Relaxed point defects in Te3Sb4Se3 (R3m)

Each is one defect in a periodic cell, named by the atoms that it adds and removes. Nearby atoms may have rearranged, and its site needn't be the most stable one. Unless it was free, the lattice is the bulk crystal's, which may come from another functional.

One Se vacancy (Sb28Se20Te21, charge +2), relaxed in r2SCAN+rVV10:
69
Lattice="-8.316 -7.2019 0 2.079 -10.8028 0 0 -2.4006 20.0577" pbc="T T T"
Te -6.214 -17.984 0.114
Te -4.155 -14.421 0.112
Te -6.216 -10.798 0.137
Te -2.064 -10.809 0.134
Te -4.129 -7.206 0.139
Te 0.031 -7.214 0.11
Te -2.057 -3.605 0.128
Sb -6.237 -13.203 1.858
Sb -2.08 -13.19 1.869
Sb -4.157 -9.599 1.882
Sb 0.009 -9.594 1.876
Sb -6.239 -5.995 1.873
Sb -2.076 -5.995 1.881
Sb -0.006 -2.389 1.868
Se -6.23 -15.609 3.694
Se -4.151 -12.012 3.69
Se -0.001 -12.002 3.679
Se -6.239 -8.4 3.704
Se -2.067 -8.405 3.698
Se -4.139 -4.812 3.694
Se 0.006 -4.785 3.694
Sb -6.218 -18.01 5.465
Sb -4.135 -14.407 5.48
Sb -6.223 -10.809 5.471
Sb -2.073 -10.808 5.475
Sb -4.142 -7.207 5.462
Sb 0.012 -7.215 5.474
Sb -2.056 -3.605 5.466
Te -4.164 -16.806 7.231
Te -6.244 -13.208 7.232
Te -2.081 -13.197 7.244
Te -4.168 -9.599 7.235
Te -0.01 -9.595 7.237
Te -2.087 -5.992 7.231
Te -0.001 -2.391 7.236
Te -4.167 -12.005 10.167
Te -2.084 -8.386 10.244
Te -4.123 -4.803 10.247
Te -0.008 -4.806 10.234
Te -6.203 -15.631 10.303
Te 0.035 -11.993 10.281
Te -6.244 -8.405 10.285
Sb -4.137 -14.432 11.932
Sb -6.282 -10.8 11.919
Sb -2.072 -10.788 11.898
Sb -2.008 -3.607 12.041
Sb -6.257 -18.003 12.142
Sb -0.049 -7.275 12.053
Sb -4.209 -7.142 12.062
Se -4.123 -16.767 13.826
Se -0.051 -9.582 13.8
Se 0.016 -2.438 13.849
Se -2.091 -5.993 13.92
Se -6.272 -13.389 14.035
Se -1.933 -13.132 14.039
Se -4.287 -9.492 14.013
Sb -2.096 -15.681 15.675
Sb -6.298 -15.406 15.741
Sb -0.174 -12.121 15.73
Sb -6.085 -8.503 15.673
Sb -2.042 -8.382 15.692
Sb -0.036 -4.752 15.703
Sb -4.172 -12.029 15.791
Se -4.226 -14.354 17.218
Se -0.061 -14.417 17.207
Se -2.127 -10.868 17.215
Se -6.202 -10.794 17.216
Se -4.107 -7.248 17.185
Se -0.031 -7.128 17.216

One Te vacancy (Sb28Se21Te20, charge +2), relaxed in r2SCAN+rVV10:
69
Lattice="-8.316 -7.2019 0 2.079 -10.8028 0 0 -2.4006 20.0577" pbc="T T T"
Te -4.158 -14.424 0.029
Te 0.027 -7.185 0.021
Te -6.19 -10.816 0.051
Sb -2.067 -5.975 1.619
Sb -4.135 -9.632 1.67
Sb -6.283 -6.002 1.651
Sb -6.248 -13.197 1.838
Sb -2.095 -13.142 1.807
Sb 0.054 -9.623 1.786
Sb -0.062 -2.44 1.801
Se -4.094 -11.976 3.542
Se -0.058 -4.76 3.526
Se -6.24 -15.677 3.568
Se -0.002 -11.992 3.597
Se -6.219 -8.637 3.817
Se -1.898 -8.236 3.816
Se -4.357 -4.706 3.804
Sb -4.107 -14.44 5.335
Sb -2.078 -10.839 5.45
Sb -6.272 -10.725 5.396
Sb -0.058 -7.241 5.381
Sb -6.252 -17.979 5.472
Sb -2.044 -3.588 5.45
Sb -4.163 -7.211 5.583
Te -4.196 -16.775 7.229
Te -2.077 -13.213 7.176
Te -4.185 -9.648 7.221
Te -0.025 -9.571 7.196
Te -2.06 -5.996 7.226
Te -0.005 -2.392 7.216
Te -6.213 -15.578 10.366
Te -2.056 -15.609 10.373
Te -4.156 -12.021 10.366
Te 0.023 -12.007 10.355
Te -6.209 -8.403 10.373
Te -2.063 -8.399 10.375
Te 0.049 -4.817 10.359
Sb -6.245 -18.003 12.117
Sb -4.155 -14.404 12.131
Sb -6.228 -10.81 12.118
Sb -2.075 -10.801 12.116
Sb -4.156 -7.203 12.134
Sb 0.013 -7.2 12.131
Sb -2.068 -3.604 12.121
Se -2.054 -13.208 13.944
Se -4.145 -9.604 13.948
Se 0 -9.601 13.933
Se -2.073 -5.992 13.948
Se 0.002 -2.377 13.947
Se -4.16 -16.799 13.957
Se -6.231 -13.205 13.953
Sb -6.224 -15.614 15.73
Sb -2.074 -15.605 15.732
Sb -4.146 -12.005 15.75
Sb 0.02 -12.012 15.726
Sb -6.233 -8.41 15.74
Sb -2.085 -8.409 15.748
Sb -0.002 -4.823 15.738
Se -6.24 -17.996 17.23
Se -4.172 -14.404 17.229
Se -0.013 -14.388 17.225
Se -6.246 -10.807 17.227
Se -2.091 -10.789 17.243
Se -4.164 -7.196 17.234
Se -0.007 -7.181 17.235
Te -2.051 -13.23 20.048
Te 2.055 -13.196 20.032
Te -4.168 -9.613 19.962
Te -2.057 -5.966 20.031

One Sb vacancy (Sb27Se21Te21, charge -3), relaxed in r2SCAN+rVV10:
69
Lattice="-8.316 -7.2019 0 2.079 -10.8028 0 0 -2.4006 20.0577" pbc="T T T"
Te -4.157 -14.4 0.05
Te -6.228 -10.823 0.047
Te -4.15 -7.209 0.044
Te -2.084 -3.59 0.045
Te -2.052 -10.796 0.062
Te -8.31 -7.231 0.058
Te 0.027 -7.201 0.052
Sb -6.244 -13.198 1.815
Sb -2.087 -13.199 1.81
Sb -4.168 -9.598 1.803
Sb -0.018 -9.6 1.807
Sb -6.252 -6.001 1.8
Sb -2.089 -5.992 1.792
Sb -0.015 -2.393 1.801
Se -6.225 -15.607 3.641
Se -4.161 -11.992 3.645
Se -0.003 -12.002 3.641
Se -6.234 -8.404 3.629
Se -2.081 -8.401 3.63
Se -4.163 -4.8 3.633
Se -0.002 -4.818 3.641
Sb -6.226 -18.006 5.437
Sb -4.148 -14.412 5.427
Sb -6.224 -10.809 5.434
Sb -2.069 -10.806 5.439
Sb -4.147 -7.206 5.433
Sb 0.019 -7.201 5.434
Sb -2.068 -3.608 5.437
Te -4.166 -16.793 7.201
Te -6.252 -13.2 7.204
Te -2.091 -13.2 7.2
Te -4.174 -9.593 7.209
Te -0.005 -9.599 7.203
Te -2.089 -6.005 7.201
Te -0.011 -2.399 7.202
Te -6.237 -15.604 10.344
Te -2.069 -15.609 10.344
Te -4.151 -12.027 10.339
Te 0.023 -12.011 10.336
Te 0.015 -4.822 10.344
Te -6.215 -8.39 10.359
Te -2.046 -8.406 10.353
Sb -6.233 -18.005 12.125
Sb -4.171 -14.401 12.121
Sb -2.079 -3.609 12.08
Sb -6.188 -10.895 12.179
Sb -2.026 -10.729 12.184
Sb -4.266 -7.195 12.208
Sb -0.022 -7.216 12.152
Se -4.168 -16.833 13.888
Se -6.208 -13.177 13.888
Se -2.09 -13.228 13.904
Se -4.157 -9.604 13.85
Se -0.031 -9.586 13.877
Se -2.058 -5.985 13.907
Se -0.014 -2.38 13.902
Sb -2.16 -15.499 15.749
Sb 0.127 -11.965 15.744
Sb -4.123 -12.078 15.756
Sb -6.312 -8.415 15.769
Sb -2.055 -8.346 15.776
Sb -0.03 -4.92 15.76
Se -6.208 -18.125 17.189
Se -0.017 -14.382 17.175
Se -4.06 -14.311 17.198
Se -6.23 -10.885 17.222
Se -2.029 -10.736 17.224
Se -4.242 -7.187 17.213
Se -0.16 -7.141 17.226

One interstitial Se atom (Sb28Se22Te21, charge -2), loosely relaxed in r2SCAN+rVV10:
71
Lattice="-8.316 -7.2019 0 2.079 -10.8028 0 0 -2.4006 20.0577" pbc="T T T"
Sb -6.253 -13.231 1.736
Sb -2.105 -13.198 1.74
Sb -4.171 -9.611 1.687
Sb 0.006 -9.609 1.728
Sb -6.258 -6.002 1.725
Sb -2.103 -6.002 1.715
Sb -0.015 -2.418 1.734
Se -6.23 -15.618 3.43
Se -4.157 -12.004 3.494
Se -6.252 -8.438 3.483
Se -2.082 -8.4 3.481
Se -0.012 -4.802 3.543
Se -0.012 -12.031 3.559
Se -4.146 -4.811 3.552
Sb -6.166 -18.042 5.299
Sb -4.183 -14.384 5.295
Sb -6.227 -10.792 5.309
Sb -2.099 -10.828 5.29
Sb -0.023 -7.276 5.268
Sb -4.124 -7.245 5.272
Sb -2.08 -3.629 5.289
Te -2.18 -13.168 7.037
Te -0.005 -9.645 7.045
Te -2.079 -6.119 7.02
Te -4.142 -16.79 7.055
Te -6.3 -13.214 7.055
Te -4.171 -9.596 7.076
Te 0.025 -2.371 7.062
Se -2.091 -3.699 8.887
Te -2.433 -15.741 10.429
Te 0.442 -4.975 10.446
Te -6.269 -15.636 10.544
Te -4 -11.987 10.511
Te 0.057 -11.627 10.451
Te -6.264 -8.478 10.523
Te -2.114 -8.278 10.506
Sb -2.044 -3.609 11.439
Sb -6.251 -17.97 12.333
Sb -4.182 -14.402 12.317
Sb -6.131 -10.831 12.308
Sb -2.043 -10.699 12.281
Sb -4.251 -7.182 12.268
Sb 0.021 -7.203 12.297
Se -2.053 -13.176 14.006
Se 0.036 -2.452 14.021
Se -4.167 -16.721 14.121
Se -6.268 -13.234 14.121
Se 0.04 -9.575 14.124
Se -4.107 -9.546 14.124
Se -2.106 -5.996 14.078
Sb -2.063 -15.574 15.816
Sb -4.035 -12.015 15.806
Sb -0.001 -12.025 15.821
Sb -6.301 -8.451 15.82
Sb -2.108 -8.267 15.824
Sb 0.025 -4.763 15.814
Sb -6.25 -15.558 15.909
Se -6.276 -18.041 17.337
Se -4.152 -14.353 17.335
Se 0.013 -14.376 17.31
Se -2.049 -10.861 17.302
Se -6.25 -10.768 17.304
Se -4.191 -7.138 17.305
Se -0.021 -7.137 17.359
Te -4.159 -16.812 20.032
Te -6.238 -13.214 20.035
Te -2.056 -13.246 20.033
Te -8.293 -9.626 20.039
Te -4.131 -9.608 20.003
Te 0.003 -9.617 20.038
Te -2.081 -6.01 20.027

One interstitial Te atom (Sb28Se21Te22, charge -2), relaxed in r2SCAN+rVV10:
71
Lattice="-8.316 -7.2019 0 2.079 -10.8028 0 0 -2.4006 20.0577" pbc="T T T"
Te -4.614 -14.565 0.033
Te 1.986 -10.797 0.235
Te -6.164 -10.76 0.29
Te -4.266 -7.107 0.254
Te -0.067 -7.229 0.363
Sb -2.238 -5.669 1.825
Sb -0.364 -2.442 1.791
Sb -6.268 -13.136 2.039
Sb -0.141 -9.562 2.023
Sb -4.22 -9.529 2.045
Sb -6.373 -6.033 2.037
Te -1.367 -13.506 2.2
Se -6.295 -8.416 3.75
Se -6.297 -15.591 3.811
Se -0.023 -4.766 3.803
Se -4.144 -11.978 3.864
Se -2.104 -8.316 3.854
Se -4.305 -5.074 4.127
Se 0.208 -11.81 4.222
Sb -6.119 -10.844 5.518
Sb -0.018 -7.16 5.538
Sb -2.081 -10.728 5.627
Sb -6.224 -17.963 5.728
Sb -4.132 -14.441 5.7
Sb -4.208 -7.188 5.713
Sb -2.033 -3.553 5.663
Te -6.301 -13.186 7.362
Te -2.067 -13.157 7.382
Te -0.027 -9.513 7.396
Te -2.06 -5.995 7.376
Te 0.019 -2.411 7.39
Te -4.204 -9.755 7.495
Te -4.05 -16.708 7.583
Te -6.165 -15.63 10.281
Te -4.106 -12.078 10.275
Te 0.071 -12.028 10.257
Te -6.148 -8.45 10.262
Te -2.007 -8.449 10.262
Te -4.06 -4.83 10.289
Te 0.049 -4.837 10.279
Sb -6.175 -18.049 12.005
Sb -6.183 -10.849 12.029
Sb -2.022 -10.847 12.021
Sb 0.036 -7.241 12.016
Sb -4.092 -14.438 12.054
Sb -4.114 -7.231 12.058
Sb -2.041 -3.645 12.059
Se -4.039 -16.908 13.824
Se 0.056 -9.672 13.804
Se -2.02 -5.976 13.835
Se -6.154 -13.218 13.852
Se -2.051 -13.243 13.861
Se -4.113 -9.658 13.861
Se 0.068 -2.435 13.887
Sb -6.146 -15.674 15.559
Sb -2.001 -15.651 15.607
Sb 0.075 -12.027 15.61
Sb -6.197 -8.457 15.644
Sb -2.001 -8.49 15.583
Sb 0.107 -4.841 15.625
Sb -4.109 -12.02 15.667
Se 0.181 -7.345 17.007
Se -6.24 -18.047 17.095
Se -4.161 -14.455 17.102
Se 0.072 -14.423 17.107
Se -2.03 -10.737 17.117
Se -4.087 -7.274 17.095
Se -6.202 -10.857 17.168
Sb -1.999 -15.67 19.607
Te -1.379 -6.424 19.573
Te -2.154 -12.724 20.035

One interstitial Te atom (Sb28Se21Te22, charge -1, atomic moments summing to 0.6 μB), relaxed in r2SCAN+rVV10:
71
Lattice="-8.316 -7.2019 0 2.079 -10.8028 0 0 -2.4006 20.0577" pbc="T T T"
Te -2.14 -10.328 0.014
Te -4.588 -14.602 0.051
Te 2.009 -10.844 0.214
Te -4.248 -7.191 0.244
Te -6.195 -10.783 0.281
Te -0.001 -7.271 0.318
Sb -0.439 -2.496 1.781
Sb -2.126 -6.035 1.907
Sb -4.243 -9.57 2.026
Sb -0.062 -9.599 1.999
Sb -6.336 -6.055 2.037
Sb -6.23 -13.124 2.061
Te -1.427 -13.165 2.228
Se -6.258 -15.61 3.802
Se -6.275 -8.392 3.782
Se -2.081 -8.308 3.779
Se -0.014 -4.777 3.796
Se -4.19 -11.963 3.861
Se -4.21 -4.953 3.936
Se 0.222 -11.766 4.244
Sb -6.148 -10.805 5.524
Sb 0.007 -7.138 5.547
Sb -4.128 -14.4 5.614
Sb -4.183 -7.136 5.597
Sb -2.001 -3.525 5.648
Sb -2.054 -10.727 5.667
Sb -6.176 -17.923 5.759
Te -6.262 -13.175 7.337
Te -2.053 -5.972 7.338
Te -2.085 -13.143 7.351
Te -4.213 -9.632 7.427
Te -0.025 -9.498 7.41
Te 0.03 -2.387 7.409
Te -3.997 -16.669 7.504
Te -6.17 -15.641 10.281
Te -4.115 -12.063 10.282
Te 0.054 -12.04 10.273
Te -6.165 -8.445 10.278
Te -2.027 -8.447 10.278
Te -4.061 -4.836 10.307
Te 0.047 -4.841 10.29
Sb -6.186 -18.053 12.018
Sb -6.197 -10.849 12.043
Sb -2.037 -10.848 12.033
Sb 0.032 -7.25 12.025
Sb -4.104 -14.439 12.061
Sb -4.126 -7.235 12.078
Sb -2.042 -3.648 12.071
Se -4.064 -16.892 13.83
Se 0.038 -9.667 13.829
Se -2.028 -5.999 13.847
Se -2.063 -13.253 13.865
Se -6.171 -13.224 13.853
Se -4.117 -9.651 13.872
Se 0.056 -2.435 13.889
Sb -6.169 -15.664 15.579
Sb -2.02 -15.658 15.614
Sb 0.06 -12.034 15.628
Sb -2.01 -8.49 15.598
Sb 0.092 -4.849 15.643
Sb -4.114 -12.03 15.673
Sb -6.214 -8.471 15.658
Se 0.155 -7.325 17.042
Se -6.256 -18.048 17.106
Se -4.166 -14.447 17.111
Se 0.057 -14.439 17.122
Se -2.045 -10.767 17.13
Se -4.114 -7.277 17.102
Se -6.215 -10.853 17.179
Sb -2.011 -15.729 19.595
Te -1.512 -6.513 19.676

One interstitial Sb atom (Sb29Se21Te21, charge +3), relaxed in r2SCAN+rVV10:
71
Lattice="-8.316 -7.2019 0 2.079 -10.8028 0 0 -2.4006 20.0577" pbc="T T T"
Te -6.232 -10.798 0.001
Te -2.071 -10.798 0.012
Te -2.057 -3.599 0.013
Sb -6.235 -13.179 1.675
Sb -2.095 -13.197 1.729
Sb -0.037 -9.589 1.7
Sb -6.237 -6.022 1.665
Sb -2.097 -6.004 1.714
Sb -0.017 -2.382 1.723
Sb -4.17 -9.599 1.786
Se -0.014 -12.011 3.546
Se -4.145 -4.791 3.547
Se -0.017 -4.795 3.544
Se -6.235 -15.619 3.648
Se -4.178 -12.001 3.572
Se -6.221 -8.377 3.567
Se -2.073 -8.424 3.557
Sb -2.064 -3.621 5.088
Sb -6.273 -17.934 5.329
Sb -4.194 -14.476 5.331
Sb -6.138 -10.895 5.3
Sb -2.037 -10.678 5.315
Sb -4.279 -7.251 5.311
Sb 0.086 -7.203 5.342
Te -4.208 -16.807 7.131
Te -6.225 -13.215 7.125
Te -2.153 -13.142 7.067
Te -4.179 -9.601 7.102
Te -0.004 -9.564 7.136
Te -2.106 -6.064 7.059
Te 0.058 -2.38 7.07
Sb -2.082 -3.579 8.665
Te -6.206 -15.609 10.433
Te -4.144 -11.99 10.415
Te -6.188 -8.413 10.418
Te -2.069 -8.415 10.412
Te -2.108 -15.63 10.509
Te 0.03 -11.944 10.5
Te 0.07 -4.845 10.512
Sb -6.133 -17.975 12.215
Sb -4.215 -14.347 12.216
Sb -6.183 -10.771 12.215
Sb -2.139 -10.791 12.205
Sb -4.132 -7.271 12.214
Sb -0.018 -7.291 12.21
Sb -2.073 -3.6 12.382
Se -4.142 -9.591 13.947
Se -4.178 -16.805 14.002
Se -6.221 -13.209 14.015
Se -2.062 -13.195 14.02
Se 0.011 -9.586 14.03
Se -2.06 -5.987 14.021
Se 0 -2.416 14.022
Sb -6.229 -15.614 15.772
Sb -2.066 -15.611 15.818
Sb -4.16 -12.027 15.832
Sb 0.009 -12.015 15.807
Sb -2.034 -8.418 15.83
Sb 0.004 -4.802 15.803
Sb -6.236 -8.383 15.852
Se -6.216 -18.009 17.293
Se -4.15 -14.364 17.29
Se -0.032 -14.399 17.289
Se -6.247 -10.795 17.309
Se -2.071 -10.803 17.302
Se -4.172 -7.188 17.314
Se -0.031 -7.212 17.284
Te -4.142 -16.795 20.025
Te -4.155 -9.628 20.046
Te 0.003 -9.601 20.033
Te -0.001 -2.406 20.029

Sb in place of one Se atom (Sb29Se20Te21, charge -1), relaxed in r2SCAN+rVV10:
70
Lattice="-8.316 -7.2019 0 2.079 -10.8028 0 0 -2.4006 20.0577" pbc="T T T"
Te -4.118 -14.397 0.082
Te -6.228 -10.809 0.079
Te -2.063 -10.811 0.079
Te -8.303 -7.247 0.082
Te -4.146 -7.209 0.076
Te -0.021 -7.189 0.085
Te -2.065 -3.604 0.094
Sb -6.245 -13.194 1.83
Sb -2.08 -13.193 1.847
Sb -4.169 -9.597 1.832
Sb -0.014 -9.597 1.828
Sb -6.245 -6.001 1.828
Sb -2.107 -5.99 1.845
Sb -0.005 -2.41 1.856
Se -6.235 -15.607 3.644
Se -4.161 -12.004 3.649
Se -6.229 -8.399 3.647
Se 0.008 -12 3.657
Se -2.076 -8.409 3.652
Se -4.17 -4.798 3.657
Se 0.003 -4.818 3.659
Sb -6.227 -18.006 5.446
Sb -4.148 -14.414 5.434
Sb -6.224 -10.809 5.441
Sb -2.066 -10.806 5.439
Sb -4.148 -7.208 5.446
Sb 0.017 -7.204 5.435
Sb -2.073 -3.605 5.448
Te -4.165 -16.796 7.203
Te -6.245 -13.197 7.2
Te -2.095 -13.2 7.197
Te -4.167 -9.599 7.202
Te -0.017 -9.601 7.199
Te -2.083 -6.004 7.2
Te -0.013 -2.398 7.198
Te -6.25 -15.61 10.315
Te -2.059 -15.612 10.328
Te -4.13 -12.002 10.344
Te 0.022 -12.022 10.331
Te -6.222 -8.398 10.326
Te -2.064 -8.417 10.336
Te 0.03 -4.809 10.341
Sb -6.24 -18.006 12.082
Sb -4.146 -14.395 12.113
Sb -6.241 -10.822 12.137
Sb -2.098 -10.793 12.134
Sb -4.183 -7.21 12.083
Sb 0.013 -7.215 12.09
Sb -2.083 -3.587 12.097
Se -4.167 -16.799 13.906
Se -2.129 -13.261 13.853
Se -6.246 -13.136 13.853
Se -4.096 -9.624 13.866
Se 0.025 -9.603 13.92
Se -2.082 -6.008 13.919
Se -0.004 -2.395 13.897
Sb -2.096 -15.602 15.679
Sb -4.153 -11.998 15.664
Sb -2.064 -8.408 15.678
Sb -0.003 -4.798 15.668
Sb -6.232 -15.638 15.789
Sb 0.025 -11.989 15.795
Sb -6.25 -8.385 15.802
Se -4.16 -14.376 17.197
Se -0.025 -14.412 17.19
Se -6.227 -10.809 17.186
Se -2.11 -10.808 17.191
Se -4.154 -7.208 17.197
Se -0.033 -7.174 17.192
Sb -6.245 -18.003 17.532

Sb in place of one Te atom (Sb29Se21Te20, charge -1), loosely relaxed in r2SCAN+rVV10:
70
Lattice="-8.316 -7.2019 0 2.079 -10.8028 0 0 -2.4006 20.0577" pbc="T T T"
Te -4.137 -14.403 0.078
Te -6.226 -10.808 0.081
Te -2.062 -10.806 0.08
Te -8.301 -7.206 0.081
Te -4.147 -7.205 0.076
Te 0.021 -7.211 0.075
Te -2.062 -3.602 0.077
Sb -6.239 -13.2 1.831
Sb -2.087 -13.199 1.83
Sb -4.164 -9.597 1.825
Sb -0.005 -9.591 1.834
Sb -6.246 -5.997 1.833
Sb -2.083 -5.994 1.824
Sb -0.006 -2.395 1.834
Se -6.232 -15.605 3.653
Se -4.155 -12.005 3.65
Se 0.006 -12.005 3.655
Se -6.236 -8.397 3.651
Se -2.073 -8.403 3.652
Se -4.154 -4.801 3.652
Se 0.001 -4.806 3.654
Sb -6.222 -18.009 5.443
Sb -4.141 -14.407 5.441
Sb -6.223 -10.806 5.434
Sb -2.066 -10.808 5.434
Sb -4.142 -7.206 5.436
Sb 0.014 -7.206 5.443
Sb -2.065 -3.606 5.437
Te -4.156 -16.802 7.202
Te -6.245 -13.187 7.199
Te -2.09 -13.198 7.198
Te -4.165 -9.598 7.192
Te -0.018 -9.601 7.201
Te -2.088 -5.999 7.198
Te -0.007 -2.394 7.197
Sb -6.223 -15.609 10.224
Te -4.148 -11.996 10.345
Te 0.008 -12.013 10.337
Te -6.196 -8.418 10.344
Te -2.067 -8.415 10.341
Te -4.129 -4.813 10.343
Te 0.013 -4.797 10.345
Sb -6.229 -17.933 11.97
Sb -4.221 -14.446 11.981
Sb 0.067 -7.249 11.977
Sb -6.238 -10.808 12.141
Sb -2.083 -10.803 12.14
Sb -4.157 -7.205 12.142
Sb -2.081 -3.601 12.129
Se -4.152 -16.804 13.913
Se -6.248 -13.196 13.922
Se -4.152 -9.598 13.897
Se -0.006 -9.611 13.921
Se -2.031 -13.17 13.965
Se -2.111 -5.976 13.967
Se -0.004 -2.454 13.97
Sb -6.234 -15.615 15.723
Sb -2.048 -15.634 15.69
Sb -4.17 -12.032 15.726
Sb -0.035 -12.033 15.696
Sb -6.253 -8.38 15.731
Sb -2.04 -8.409 15.726
Sb 0.005 -4.776 15.685
Se -6.195 -17.984 17.218
Se -4.208 -14.372 17.212
Se -0.026 -14.396 17.211
Se -6.254 -10.783 17.211
Se -2.109 -10.804 17.217
Se -0.011 -7.25 17.212
Se -4.174 -7.191 17.218
